Relaxed structures: Fm-3m PbSe(110) on I-42d CuInS2(110)

3 cells of PbSe(110) on 2 of CuInS2(110), with [1-1-2] along [1-10]; the film is strained by +4.3% and +3.3% in the plane and −3.3% along its normal. The learned potential PET-MAD placed the film on the substrate, for up to three pairs of terminations. DFT then relaxed up to 6 Å on each side of the interface, with the rest of the substrate held and the rest of the film rigid, and the same atoms of each slab alone.

The interface (24 Cu, 24 In, 33 Pb, 48 S and 33 Se atoms), relaxed in r2SCAN+rVV10:
162
Lattice="4.4591 6.3681 0 -9.0945 6.3681 0 0 0 60.48" pbc="T T F"
S 1.046 3.769 7.677
S -1.272 10.137 7.677
S -1.075 0.843 7.801
S -3.393 7.211 7.801
In -5.427 5.997 8.409
In 1.35 5.997 8.409
Cu -0.854 2.984 8.477
Cu -3.172 9.352 8.477
Cu -4.719 3.312 9.659
Cu 2.058 3.312 9.659
S -2.435 3.916 9.746
S -4.753 10.284 9.746
In -9.027 6.399 9.826
In -2.251 6.399 9.826
S -6.765 7.344 9.966
S 0.012 7.344 9.966
S -5.639 4.064 11.651
S 1.138 4.064 11.651
In -1.183 3.179 11.761
Cu -5.688 6.367 11.761
Cu 1.089 6.367 11.761
In -3.501 9.547 11.761
S -3.504 7.072 11.886
S 3.273 7.072 11.886
S -6.908 7.072 13.597
S -0.131 7.072 13.597
Cu 0 0 13.71
In -4.547 3.184 13.71
In 2.229 3.184 13.71
Cu -2.318 6.368 13.71
S -2.231 4.072 13.823
S -4.549 10.441 13.823
S -1.072 0.888 15.541
S -3.39 7.256 15.541
Cu -1.159 3.184 15.654
In -5.706 6.368 15.654
In 1.071 6.368 15.654
Cu -3.477 9.552 15.654
S 1.028 3.888 15.767
S -1.29 10.256 15.767
S -2.36 3.888 17.484
S -4.678 10.256 17.484
In 0 0 17.597
Cu -4.547 3.184 17.597
Cu 2.23 3.184 17.597
In -2.318 6.368 17.597
S -6.778 7.256 17.71
S -0.001 7.257 17.71
S -5.619 4.072 19.428
S 1.157 4.073 19.428
In -1.159 3.184 19.541
Cu -5.706 6.368 19.541
Cu 1.071 6.368 19.541
In -3.477 9.552 19.541
S -3.519 7.072 19.654
S 3.257 7.072 19.654
S -6.908 7.072 21.371
S -0.131 7.072 21.371
Cu 0 0 21.484
In -4.547 3.184 21.484
In 2.23 3.184 21.484
Cu -2.318 6.368 21.484
S -2.231 4.072 21.597
S -4.549 10.441 21.597
S -1.072 0.888 23.315
S -3.39 7.256 23.315
Cu -1.159 3.184 23.428
In -5.706 6.368 23.428
In 1.071 6.368 23.428
Cu -3.477 9.552 23.428
S 1.028 3.888 23.541
S -1.29 10.256 23.541
S -4.742 10.282 25.173
S -2.363 3.859 25.265
In -0.013 0.02 25.38
Cu 2.19 3.158 25.396
In -2.314 6.332 25.35
Cu -0.098 9.548 25.394
S -6.778 7.234 25.513
S -0.001 7.243 25.494
S -5.644 4.042 27.234
In -3.508 9.542 27.173
S 1.159 4.008 27.258
Cu 1.082 6.295 27.302
In -1.19 3.244 27.382
Cu -5.8 6.333 27.418
S -3.588 7.068 27.373
S 3.233 7.113 27.447
Cu -2.008 6.241 28.714
Cu -8.761 6.228 28.787
S 0.001 7.051 29.178
S -4.579 10.416 29.186
In -0.143 9.515 29.319
In 2.189 3.14 29.394
S -2.328 4.133 29.39
S -6.777 7.021 29.365
Se 0.44 3.442 31.34
Pb -0.395 6.162 31.748
Pb -5.097 6.617 31.674
Pb 4.19 6.276 31.751
Se -0.793 10.02 31.794
Se -4.983 9.791 32.231
Se 1.879 6.688 33.646
Se -7.215 6.654 33.667
Pb -2.866 3.33 33.76
Pb 1.864 3.349 33.867
Se -2.778 6.611 33.923
Pb -2.839 9.627 33.995
Se -0.28 9.606 35.936
Se -0.557 3.282 36.017
Pb -0.55 6.533 35.952
Pb -4.917 6.602 35.996
Pb 3.975 6.682 36.057
Se -4.972 9.619 36.156
Pb -2.687 3.328 38.092
Pb 1.831 3.328 38.092
Se -7.235 6.512 38.092
Se -2.717 6.512 38.092
Se 1.801 6.512 38.092
Pb -2.746 9.696 38.092
Se -0.428 3.328 40.193
Pb -4.976 6.512 40.193
Pb -0.458 6.512 40.193
Pb 4.06 6.512 40.193
Se -5.005 9.696 40.193
Se -0.487 9.696 40.193
Pb -2.687 3.328 42.294
Pb 1.831 3.328 42.294
Se -7.235 6.512 42.294
Se -2.717 6.512 42.294
Se 1.801 6.512 42.294
Pb -2.746 9.696 42.294
Se -0.428 3.328 44.395
Pb -4.976 6.512 44.395
Pb -0.458 6.512 44.395
Pb 4.06 6.512 44.395
Se -5.005 9.696 44.395
Se -0.487 9.696 44.395
Pb -2.687 3.328 46.496
Pb 1.831 3.328 46.496
Se -7.235 6.512 46.496
Se -2.717 6.512 46.496
Se 1.801 6.512 46.496
Pb -2.746 9.696 46.496
Se -4.947 3.491 48.523
Se -0.43 3.491 48.523
Pb -4.965 6.33 48.525
Pb -0.447 6.33 48.525
Pb 4.07 6.33 48.525
Se -5.006 9.859 48.523
Pb -2.685 3.24 50.877
Pb 1.833 3.24 50.877
Se -7.242 6.356 50.885
Se -2.724 6.356 50.885
Se 1.794 6.356 50.885
Pb -2.743 9.608 50.877
Se -0.424 3.054 52.734
Pb -4.985 6.644 52.717
Pb -0.467 6.644 52.717
Pb 4.051 6.644 52.717
Se -5.001 9.423 52.734
Se -0.483 9.423 52.734

The strained slab of Fm-3m PbSe(110) alone (33 Pb and 33 Se atoms), relaxed in r2SCAN+rVV10:
66
Lattice="4.4591 6.3681 0 -9.0945 6.3681 0 0 0 34.56" pbc="T T F"
Se -0.445 3.403 6.847
Se -5.022 9.771 6.848
Se -0.503 9.772 6.848
Pb -4.974 6.158 6.892
Pb -0.455 6.157 6.891
Pb 4.062 6.158 6.89
Pb -2.694 3.207 8.722
Pb 1.822 3.207 8.722
Se -7.237 6.463 8.733
Se -2.718 6.463 8.733
Se 1.8 6.463 8.733
Pb -2.754 9.575 8.721
Se -0.443 3.446 11.051
Pb -4.977 6.302 11.059
Pb -0.459 6.302 11.059
Pb 4.059 6.303 11.059
Se -5.02 9.815 11.05
Se -0.502 9.815 11.051
Pb -2.695 3.311 13.089
Pb 1.823 3.311 13.089
Se -7.242 6.495 13.089
Se -2.724 6.495 13.089
Se 1.793 6.495 13.089
Pb -2.754 9.679 13.089
Se -0.436 3.311 15.19
Pb -4.983 6.495 15.19
Pb -0.466 6.495 15.19
Pb 4.052 6.495 15.19
Se -5.013 9.679 15.19
Se -0.495 9.679 15.19
Pb -2.695 3.311 17.291
Pb 1.823 3.311 17.291
Se -7.242 6.495 17.291
Se -2.724 6.495 17.291
Se 1.793 6.495 17.291
Pb -2.754 9.679 17.291
Se -0.436 3.311 19.392
Pb -4.983 6.495 19.392
Pb -0.466 6.495 19.392
Pb 4.052 6.495 19.392
Se -5.013 9.679 19.392
Se -0.495 9.679 19.392
Pb -2.695 3.311 21.493
Pb 1.823 3.311 21.493
Se -7.242 6.495 21.493
Se -2.724 6.495 21.493
Se 1.793 6.495 21.493
Pb -2.754 9.679 21.493
Se -4.955 3.473 23.521
Se -0.437 3.473 23.521
Pb -4.973 6.313 23.522
Pb -0.455 6.313 23.522
Pb 4.063 6.313 23.522
Se -5.014 9.841 23.521
Pb -2.692 3.222 25.875
Pb 1.826 3.222 25.875
Se -7.25 6.339 25.882
Se -2.732 6.339 25.882
Se 1.786 6.339 25.882
Pb -2.751 9.59 25.875
Se -0.432 3.037 27.731
Pb -4.993 6.627 27.714
Pb -0.475 6.627 27.714
Pb 4.043 6.627 27.714
Se -5.009 9.405 27.731
Se -0.491 9.405 27.731
